Relaxed surfaces of Ac5RuS4 (I4/m)

Miller indices refer to the conventional cell with roughly a = 9.7 Å, c = 6.2 Å. A slab's termination, or an adsorbate's site, needn't be the most stable one. Unless it was free, the lattice is the bulk crystal's, which may come from another functional.

A (001) slab with N added as an adsorbate (Ac15NRu3S12), relaxed in r2SCAN with the first 20 atoms held:
31
Lattice="9.737 0 0 0 9.737 0 0 0 21.9359" pbc="T T F"
S 6.772 0.94 6.584
S 0.94 2.965 6.584
S 8.797 6.772 6.584
S 2.965 8.797 6.584
Ac 0 0 6.686
Ac 3.96 2.121 6.706
Ac 7.616 3.96 6.706
Ac 2.121 5.777 6.706
Ac 5.777 7.616 6.706
Ru 4.869 4.869 6.923
Ru 0 0 9.718
Ac 7.007 0.923 9.718
S 3.946 1.862 9.718
Ac 0.923 2.73 9.718
S 7.875 3.946 9.718
Ac 4.869 4.869 9.718
S 1.862 5.791 9.718
Ac 8.814 7.007 9.718
S 5.791 7.875 9.718
Ac 2.73 8.814 9.718
Ru 4.823 4.957 12.373
Ac 2.096 5.743 12.673
Ac 5.768 7.551 12.691
S 6.86 0.739 12.762
S 8.773 6.723 12.831
Ac 0.038 9.657 12.76
Ac 4.099 1.988 12.91
S 1.074 2.853 12.916
Ac 7.718 3.783 12.886
S 2.948 8.719 12.937
N 5.539 3.669 13.713
